Relaxed structures from a DFT study of S on Ge's site next to interstitial O in Ge (Fd-3m); at the measured lattice

They can include metastable forms, forms that only their symmetry keeps from distorting, and reference structures, such as a clean host or a free molecule. Many lattices were held, and may come from another functional. Learned potentials proposed many of the starting structures, and made any amorphous part.

A supercell with the defect (63 Ge, 1 O and 1 S atoms), relaxed in r2SCAN:
65
Lattice="-11.3141 0.0001 0 -0.0001 11.3155 0 0 0 -11.3156" pbc="T T T"
Ge -2.097 3.595 -10.676
Ge -4.937 0.731 -10.599
Ge -10.653 6.351 -10.647
Ge -4.938 6.372 -10.621
Ge -7.796 9.184 -10.616
Ge -2.109 9.209 -10.603
Ge -7.575 3.658 -10.438
Ge -10.289 0.885 -10.345
Ge -0.679 2.24 -9.208
Ge -3.534 4.941 -9.213
Ge -9.23 4.983 -9.194
Ge -6.362 7.777 -9.214
Ge -0.698 7.784 -9.202
Ge -3.519 10.631 -9.2
Ge -6.259 2.13 -9.079
Ge -9.118 10.532 -9.055
Ge -2.079 0.725 -7.806
Ge -7.775 6.379 -7.777
Ge -2.132 6.37 -7.811
Ge -4.949 9.2 -7.8
Ge -7.74 0.715 -7.718
Ge -10.585 3.553 -7.735
Ge -4.889 3.566 -7.695
Ge -10.622 9.159 -7.726
Ge -0.728 4.955 -6.387
Ge -3.557 7.771 -6.392
Ge -0.712 10.621 -6.36
Ge -9.181 2.118 -6.326
Ge -3.476 2.136 -6.336
Ge -6.384 4.955 -6.344
Ge -9.193 7.767 -6.326
Ge -6.351 10.593 -6.345
Ge -4.97 0.711 -4.962
Ge -10.602 6.299 -4.976
Ge -4.988 6.389 -4.954
Ge -2.153 9.191 -4.986
Ge -10.661 0.747 -4.93
Ge -7.826 3.58 -4.91
Ge -2.106 3.553 -4.922
Ge -7.794 9.221 -4.91
Ge -3.564 4.97 -3.558
Ge -0.75 7.693 -3.647
Ge -3.594 10.588 -3.575
Ge -6.378 2.165 -3.533
Ge -0.662 2.218 -3.484
Ge -9.326 4.872 -3.459
Ge -6.396 7.773 -3.51
Ge -9.281 10.621 -3.513
Ge -2.193 0.735 -2.247
Ge -7.843 6.336 -2.151
Ge -10.651 9.044 -2.234
Ge -7.699 0.619 -2.134
Ge -4.932 3.537 -2.117
Ge -2.145 6.356 -2.139
Ge -4.944 9.155 -2.114
Ge -10.458 3.317 -1.891
Ge -0.879 10.437 -1.011
Ge -0.657 4.935 -0.831
Ge -6.345 4.991 -0.755
Ge -3.513 2.116 -0.713
Ge -9.214 7.765 -0.713
Ge -3.507 7.78 -0.708
Ge -6.316 10.57 -0.672
O -10.831 0.191 -0.546
S -8.364 1.7 -0.081

A supercell with the defect (63 Ge, 1 O and 1 S atoms), relaxed in HSE06:
65
Lattice="-11.3141 0.0001 0 -0.0001 11.3155 0 0 0 -11.3156" pbc="T T T"
Ge -2.094 3.6 -10.681
Ge -4.936 0.726 -10.6
Ge -10.652 6.353 -10.649
Ge -4.947 6.367 -10.617
Ge -7.789 9.188 -10.613
Ge -2.116 9.199 -10.605
Ge -7.581 3.648 -10.449
Ge -10.299 0.892 -10.347
Ge -0.68 2.25 -9.201
Ge -3.532 4.942 -9.214
Ge -9.234 4.976 -9.198
Ge -6.362 7.778 -9.209
Ge -0.696 7.782 -9.202
Ge -3.521 10.624 -9.2
Ge -6.26 2.126 -9.085
Ge -9.121 10.537 -9.062
Ge -2.074 0.717 -7.809
Ge -7.775 6.371 -7.78
Ge -2.13 6.369 -7.809
Ge -4.949 9.198 -7.794
Ge -7.745 0.718 -7.721
Ge -10.587 3.557 -7.726
Ge -4.881 3.557 -7.7
Ge -10.614 9.156 -7.728
Ge -6.375 4.949 -6.351
Ge -0.729 4.959 -6.38
Ge -3.551 7.771 -6.389
Ge -0.704 10.617 -6.362
Ge -9.181 2.12 -6.323
Ge -3.471 2.126 -6.337
Ge -9.19 7.763 -6.326
Ge -6.356 10.597 -6.35
Ge -4.976 0.714 -4.964
Ge -10.606 6.307 -4.971
Ge -4.983 6.383 -4.956
Ge -2.151 9.196 -4.986
Ge -10.661 0.748 -4.929
Ge -2.103 3.545 -4.92
Ge -7.828 3.588 -4.91
Ge -7.791 9.22 -4.91
Ge -3.558 4.966 -3.558
Ge -0.75 7.705 -3.641
Ge -3.6 10.59 -3.582
Ge -6.377 2.174 -3.535
Ge -0.657 2.218 -3.477
Ge -9.332 4.877 -3.46
Ge -6.392 7.77 -3.516
Ge -9.279 10.623 -3.513
Ge -2.201 0.734 -2.253
Ge -7.847 6.34 -2.155
Ge -10.65 9.053 -2.222
Ge -7.695 0.625 -2.133
Ge -4.931 3.539 -2.115
Ge -2.14 6.356 -2.139
Ge -4.941 9.149 -2.118
Ge -10.438 3.309 -1.881
Ge -0.888 10.444 -1.007
Ge -0.648 4.935 -0.839
Ge -6.351 4.991 -0.761
Ge -3.514 2.116 -0.712
Ge -9.208 7.771 -0.709
Ge -3.512 7.77 -0.708
Ge -6.311 10.569 -0.678
O -10.886 0.23 -0.53
S -8.352 1.67 -0.068

A supercell with the defect (63 Ge, 1 O and 1 S atoms), relaxed in PBEsol:
65
Lattice="-11.3141 0.0001 0 -0.0001 11.3155 0 0 0 -11.3156" pbc="T T T"
Ge -2.099 3.614 -10.682
Ge -10.663 6.363 -10.652
Ge -4.955 0.736 -10.61
Ge -4.943 6.375 -10.617
Ge -7.793 9.197 -10.608
Ge -2.111 9.217 -10.6
Ge -10.281 0.901 -10.365
Ge -7.588 3.684 -10.434
Ge -0.682 2.25 -9.22
Ge -3.541 4.944 -9.209
Ge -9.249 4.995 -9.191
Ge -6.365 7.781 -9.21
Ge -0.706 7.786 -9.197
Ge -3.536 10.635 -9.207
Ge -6.271 2.132 -9.084
Ge -9.133 10.535 -9.053
Ge -2.078 0.72 -7.823
Ge -7.777 6.376 -7.778
Ge -2.133 6.365 -7.805
Ge -4.945 9.195 -7.796
Ge -7.746 0.715 -7.719
Ge -10.584 3.544 -7.731
Ge -4.884 3.555 -7.691
Ge -10.62 9.145 -7.717
Ge -0.728 4.947 -6.384
Ge -6.38 4.951 -6.352
Ge -3.551 7.769 -6.384
Ge -6.351 10.593 -6.351
Ge -0.718 10.615 -6.372
Ge -9.176 2.119 -6.319
Ge -3.458 2.127 -6.334
Ge -9.186 7.759 -6.315
Ge -4.968 0.711 -4.966
Ge -10.602 6.287 -4.968
Ge -4.991 6.385 -4.957
Ge -2.152 9.195 -4.981
Ge -10.673 0.743 -4.943
Ge -7.825 3.589 -4.905
Ge -2.102 3.55 -4.907
Ge -7.788 9.221 -4.91
Ge -3.57 4.967 -3.555
Ge -0.75 7.693 -3.647
Ge -3.6 10.586 -3.571
Ge -6.376 2.165 -3.539
Ge -0.643 2.214 -3.473
Ge -6.393 7.771 -3.512
Ge -9.291 10.616 -3.533
Ge -9.334 4.86 -3.44
Ge -7.725 0.627 -2.156
Ge -2.198 0.742 -2.247
Ge -7.851 6.342 -2.153
Ge -10.647 9.043 -2.23
Ge -4.938 3.535 -2.112
Ge -2.143 6.353 -2.14
Ge -4.947 9.149 -2.11
Ge -10.427 3.277 -1.854
Ge -0.877 10.445 -1.011
Ge -0.636 4.933 -0.844
Ge -6.349 5.001 -0.759
Ge -3.514 2.123 -0.708
Ge -9.205 7.776 -0.704
Ge -3.501 7.779 -0.701
Ge -6.333 10.582 -0.686
O -10.797 0.19 -0.582
S -8.299 1.666 -0.047

A supercell with the defect (63 Ge, 1 O and 1 S atoms), relaxed in RPBE:
65
Lattice="-11.3141 0.0001 0 -0.0001 11.3155 0 0 0 -11.3156" pbc="T T T"
Ge -2.098 3.622 -10.694
Ge -10.666 6.359 -10.657
Ge -4.95 0.736 -10.606
Ge -4.947 6.376 -10.621
Ge -7.793 9.2 -10.613
Ge -2.102 9.223 -10.59
Ge -10.294 0.899 -10.364
Ge -7.579 3.689 -10.432
Ge -0.693 2.254 -9.223
Ge -3.544 4.942 -9.215
Ge -9.256 4.99 -9.193
Ge -6.368 7.782 -9.213
Ge -0.7 7.784 -9.195
Ge -3.535 10.636 -9.201
Ge -6.261 2.135 -9.075
Ge -9.14 10.527 -9.055
Ge -2.073 0.72 -7.821
Ge -7.778 6.373 -7.783
Ge -2.137 6.366 -7.812
Ge -4.949 9.195 -7.796
Ge -7.751 0.716 -7.727
Ge -10.587 3.54 -7.731
Ge -4.869 3.554 -7.682
Ge -10.616 9.136 -7.708
Ge -6.381 4.948 -6.355
Ge -0.735 4.947 -6.391
Ge -3.554 7.768 -6.387
Ge -6.358 10.593 -6.356
Ge -0.713 10.615 -6.369
Ge -9.177 2.116 -6.318
Ge -3.449 2.12 -6.321
Ge -9.178 7.753 -6.303
Ge -4.979 0.715 -4.969
Ge -10.608 6.282 -4.969
Ge -4.994 6.387 -4.958
Ge -2.158 9.2 -4.986
Ge -10.675 0.749 -4.937
Ge -7.835 3.598 -4.906
Ge -2.094 3.553 -4.898
Ge -7.788 9.229 -4.901
Ge -0.758 7.695 -3.656
Ge -3.573 4.969 -3.555
Ge -3.61 10.588 -3.577
Ge -6.382 2.175 -3.542
Ge -0.629 2.23 -3.456
Ge -6.393 7.773 -3.508
Ge -9.297 10.62 -3.522
Ge -9.355 4.851 -3.432
Ge -2.202 0.747 -2.262
Ge -7.718 0.63 -2.153
Ge -7.859 6.341 -2.163
Ge -10.651 9.035 -2.23
Ge -4.936 3.533 -2.113
Ge -2.138 6.35 -2.142
Ge -4.934 9.141 -2.106
Ge -10.39 3.248 -1.821
Ge -0.888 10.445 -1.019
Ge -0.623 4.922 -0.862
Ge -6.352 5.004 -0.771
Ge -3.512 2.119 -0.709
Ge -9.205 7.774 -0.704
Ge -3.487 7.775 -0.692
Ge -6.32 10.577 -0.689
O -10.806 0.219 -0.608
S -8.292 1.661 -0.034
